Relaxed surfaces of TiN8Sc2Hf4Rb (R-3m)

Miller indices refer to the conventional cell with roughly a = 3.2 Å, c = 66.8 Å. A slab's termination, or an adsorbate's site, needn't be the most stable one. Unless it was free, the lattice is the bulk crystal's, which may come from another functional.

A (0001) slab (8 Hf, 16 N, 2 Rb, 4 Sc and 2 Ti atoms), relaxed in r2SCAN:
32
Lattice="3.1943 0 0 0 5.5326 0 0 0 38.1235" pbc="T T F"
Rb 0 0.068 8.045
N 0 1.819 10.297
N 1.597 4.631 10.25
Hf 1.597 0.927 11.243
Hf 0 3.677 11.168
N 1.597 2.773 12.697
N 0 5.522 12.713
Hf 0 1.846 14.012
Hf 1.597 4.607 14.003
N 1.597 0.923 15.241
N 0 3.687 15.241
Sc 1.597 2.765 16.625
Sc 0 5.532 16.622
N 0 1.843 17.886
N 1.597 4.61 17.885
Ti 1.597 0.922 19.062
Ti 0 3.688 19.062
N 0 0.001 20.238
N 1.597 2.767 20.239
Sc 0 1.845 21.501
Sc 1.597 4.612 21.499
N 1.597 0.921 22.883
N 0 3.69 22.882
Hf 1.597 2.77 24.12
Hf 0 5.531 24.111
N 0 1.855 25.411
N 1.597 4.604 25.427
Hf 1.597 0.917 26.881
Hf 0 3.7 26.956
N 0 0.025 27.827
N 1.597 2.746 27.873
Rb 0 1.776 30.079

A (1 0 -1 10) slab (20 Hf, 40 N, 5 Rb, 10 Sc and 5 Ti atoms), relaxed in r2SCAN:
80
Lattice="3.1943 0 0 0 24.0606 0 0 0 29.0483" pbc="T T F"
N 0 3.715 8.125
Hf 1.597 4.909 8.324
N 0 6.631 8.633
Rb 1.597 12.107 8.557
Hf 1.597 8.141 9.006
Sc 0 21.285 8.964
N 0 9.505 9.245
N 0 14.549 9.312
N 1.597 22.662 9.317
Hf 1.597 15.681 9.814
Ti 0 -0.002 9.872
N 1.597 1.363 10.044
Sc 0 2.879 10.063
N 0 17.506 10.237
N 1.597 4.593 10.441
Hf 1.597 18.903 10.538
Hf 0 6.067 10.823
N 0 20.51 10.995
N 1.597 7.701 11.078
Hf 0 9.455 11.368
Sc 1.597 22.067 11.443
Rb 0 13.05 11.735
N 0 23.654 11.757
N 1.597 10.664 11.893
N 1.597 15.522 11.897
Ti 1.597 1.109 12.164
N 0 2.519 12.382
Hf 0 16.765 12.428
Sc 1.597 4.028 12.695
N 1.597 18.49 12.74
N 0 5.691 12.959
Hf 0 20.033 13.138
Hf 1.597 7.214 13.325
N 0 8.783 13.643
N 1.597 21.54 13.592
Sc 0 23.163 13.896
Hf 1.597 10.45 13.998
N 1.597 0.65 14.204
Ti 0 2.12 14.524
N 0 11.698 14.521
Rb 1.597 14.151 14.524
N 0 16.603 14.527
N 1.597 3.591 14.844
Hf 1.597 17.851 15.051
Sc 0 5.138 15.153
N 0 19.518 15.405
N 1.597 6.762 15.457
Hf 1.597 21.087 15.724
Hf 0 8.268 15.911
N 0 22.61 16.09
N 1.597 9.811 16.309
Sc 1.597 0.213 16.354
Hf 0 11.536 16.621
N 0 1.721 16.667
Ti 1.597 3.132 16.884
N 1.597 12.779 17.151
N 1.597 17.637 17.155
N 0 4.647 17.291
Rb 0 15.252 17.313
Sc 1.597 6.235 17.605
Hf 0 18.847 17.681
N 1.597 20.6 17.97
N 0 7.791 18.053
Hf 0 22.234 18.226
Hf 1.597 9.398 18.51
N 1.597 23.708 18.608
N 0 10.796 18.812
Sc 0 1.362 18.985
N 1.597 2.878 19.004
Ti 0 4.242 19.176
Hf 1.597 12.62 19.234
N 1.597 5.639 19.732
N 0 13.753 19.737
N 0 18.796 19.804
Hf 1.597 20.16 20.043
Sc 0 7.016 20.084
N 0 21.671 20.415
Rb 1.597 16.194 20.491
Hf 1.597 23.393 20.725
N 0 0.526 20.924

A (1 0 -1 10) slab (20 Hf, 40 N, 5 Rb, 10 Sc and 5 Ti atoms), relaxed in r2SCAN with the first 44 atoms held:
80
Lattice="3.1943 0 0 0 24.0606 0 0 0 31.2821" pbc="T T F"
N 0 6.6 12.344
Sc 0 21.098 12.319
Hf 1.597 8.288 12.642
N 1.597 22.616 12.687
Ti 0 0 13.086
N 0 9.562 13.112
Rb 1.597 12.03 13.086
N 0 14.498 13.06
N 1.597 1.445 13.485
Hf 1.597 15.772 13.53
N 0 17.461 13.828
Sc 0 2.963 13.853
N 1.597 4.588 14.177
Hf 1.597 19.034 14.173
N 0 20.532 14.55
Hf 0 6.087 14.554
N 1.597 7.66 14.899
Sc 1.597 22.158 14.874
Hf 0 9.349 15.197
N 0 23.676 15.242
Ti 1.597 1.06 15.641
Rb 0 13.09 15.641
N 1.597 15.559 15.615
N 1.597 10.622 15.667
N 0 2.505 16.04
Hf 0 16.832 16.085
Sc 1.597 4.023 16.408
N 1.597 18.521 16.383
N 0 5.649 16.732
Hf 0 20.094 16.728
Hf 1.597 7.147 17.109
N 1.597 21.592 17.105
Sc 0 23.218 17.429
N 0 8.72 17.454
N 1.597 0.676 17.797
Hf 1.597 10.409 17.752
Ti 0 2.12 18.196
N 0 11.683 18.222
Rb 1.597 14.151 18.196
N 0 16.619 18.17
N 1.597 3.565 18.595
Hf 1.597 17.892 18.64
N 0 19.581 18.938
Sc 0 5.083 18.964
N 0 12.867 7.647
Hf 1.597 13.873 8.21
N 0 15.66 8.772
Hf 1.597 17.005 9.212
Rb 0 10.803 9.274
N 0 18.555 9.491
Sc 1.597 20.156 9.882
N 0 21.688 10.22
N 1.597 13.495 10.332
Ti 1.597 23.081 10.775
Hf 0 14.657 10.902
N 0 0.456 10.998
N 1.597 16.468 11.239
Sc 1.597 1.944 11.389
N 0 3.606 11.66
Hf 0 18.054 11.678
N 1.597 19.546 11.98
Hf 1.597 5.033 12.088
Hf 1.597 21.148 19.194
N 1.597 6.635 19.302
Hf 0 8.127 19.604
N 0 22.575 19.622
Sc 1.597 0.177 19.893
N 1.597 9.713 20.043
N 0 1.665 20.284
Hf 0 11.524 20.381
Ti 1.597 3.1 20.507
N 1.597 12.686 20.95
N 0 4.492 21.062
Sc 1.597 6.025 21.4
N 0 7.626 21.791
Rb 0 15.378 22.008
Hf 1.597 9.176 22.071
N 0 10.521 22.51
Hf 1.597 12.308 23.072
N 0 13.314 23.635

A (10-17) slab (16 Hf, 32 N, 4 Rb, 8 Sc and 4 Ti atoms), relaxed in r2SCAN with the first 25 atoms held:
64
Lattice="3.1943 0 0 -1.5971 23.1419 0 0 0 26.2877" pbc="T T F"
Hf 1.597 3.573 11.409
N 0 20.207 11.379
Hf 0 13.312 11.461
N 0 5.098 11.926
N 1.597 14.957 11.943
Ti 1.597 21.599 11.935
Hf 1.597 6.744 12.409
Hf 0 16.483 12.461
N 0 22.991 12.491
Sc 0 1.317 13.025
N 0 7.958 13.016
N 1.597 17.93 13
Rb 1.597 10.414 13.263
N 1.597 2.897 13.526
N 0 12.869 13.51
Sc 0 19.511 13.502
N 1.597 20.979 14.035
Hf 0 4.344 14.066
Hf 1.597 14.084 14.118
N 1.597 5.87 14.583
N 0 15.729 14.6
Ti 0 22.37 14.591
N 0 0.62 15.147
Hf 0 7.515 15.065
Hf 1.597 17.254 15.117
Rb 1.597 10.355 6.042
N 0 11.674 7.907
N 1.597 1.56 8.42
Sc 0 18.157 8.402
Hf 1.597 12.63 8.724
Hf 0 2.718 8.77
N 1.597 19.501 8.865
N 1.597 4.352 9.332
N 0 14.313 9.334
Ti 0 20.841 9.557
Hf 1.597 15.654 9.777
Hf 0 5.827 9.861
N 1.597 22.17 9.948
Rb 0 9.535 10.055
Sc 1.597 0.517 10.243
N 1.597 7.086 10.32
N 0 17.185 10.36
N 1.597 12.14 10.74
N 0 2.159 10.84
Sc 1.597 18.681 10.934
Sc 1.597 2.143 15.588
N 1.597 8.663 15.725
N 0 18.668 15.684
N 0 3.618 16.15
N 1.597 13.763 16.208
Sc 1.597 20.311 16.279
Rb 0 11.284 16.649
Hf 0 15.021 16.638
N 0 21.8 16.577
Hf 1.597 5.199 16.752
Ti 1.597 23.124 16.966
N 0 6.467 17.179
N 1.597 16.481 17.209
N 1.597 1.33 17.657
Hf 1.597 8.258 17.818
Hf 0 18.118 17.759
Sc 0 2.672 18.112
N 1.597 19.277 18.102
N 0 9.222 18.422

A (10-14) slab (16 Hf, 32 N, 4 Rb, 8 Sc and 4 Ti atoms), relaxed in r2SCAN with the first 28 atoms held:
64
Lattice="3.1943 0 0 0 22.5275 0 0 0 28.4753" pbc="T T F"
N 1.597 16.384 12.098
N 1.597 4.221 12.248
N 0 21.664 12.157
N 0 9.307 12.338
Hf 0 17.838 12.792
Ti 1.597 0.453 12.873
Rb 1.597 11.717 12.873
Hf 0 5.595 12.954
N 0 14.126 13.408
N 1.597 19.212 13.499
N 0 1.769 13.589
N 1.597 7.049 13.648
Hf 1.597 15.26 14.154
Sc 0 20.722 14.183
Sc 1.597 3.164 14.293
Hf 0 8.626 14.321
N 0 16.837 14.827
N 1.597 22.117 14.886
N 0 4.674 14.977
N 1.597 9.76 15.067
Hf 1.597 18.291 15.521
Ti 0 0.906 15.602
Rb 0 12.17 15.602
Hf 1.597 6.048 15.683
N 1.597 14.579 16.137
N 0 19.665 16.228
N 1.597 2.222 16.318
N 0 7.502 16.377
N 0 13.482 7.85
Hf 1.597 14.388 8.559
Sc 0 19.958 8.97
Rb 0 11.247 9.18
N 0 16.031 9.473
N 1.597 21.241 9.58
N 0 3.98 9.766
Hf 1.597 17.275 10.055
Hf 1.597 5.076 10.259
Ti 0 22.502 10.421
N 1.597 13.639 10.576
N 0 18.78 10.799
N 1.597 1.25 10.965
N 0 6.653 11.016
Sc 0 2.697 11.442
Hf 0 14.693 11.357
Sc 1.597 20.199 11.537
Hf 1.597 8.056 11.704
Hf 0 15.83 16.771
Sc 0 3.688 16.938
Sc 1.597 21.19 17.033
Hf 1.597 9.193 17.118
N 0 0.109 17.511
N 1.597 17.233 17.459
N 1.597 5.106 17.676
N 0 10.247 17.9
Ti 1.597 1.384 18.054
Hf 0 18.811 18.216
Hf 0 6.611 18.421
N 1.597 19.907 18.709
N 0 2.645 18.896
N 1.597 7.855 19.002
Rb 1.597 12.64 19.295
Sc 1.597 3.928 19.506
Hf 0 9.498 19.916
N 1.597 10.404 20.625
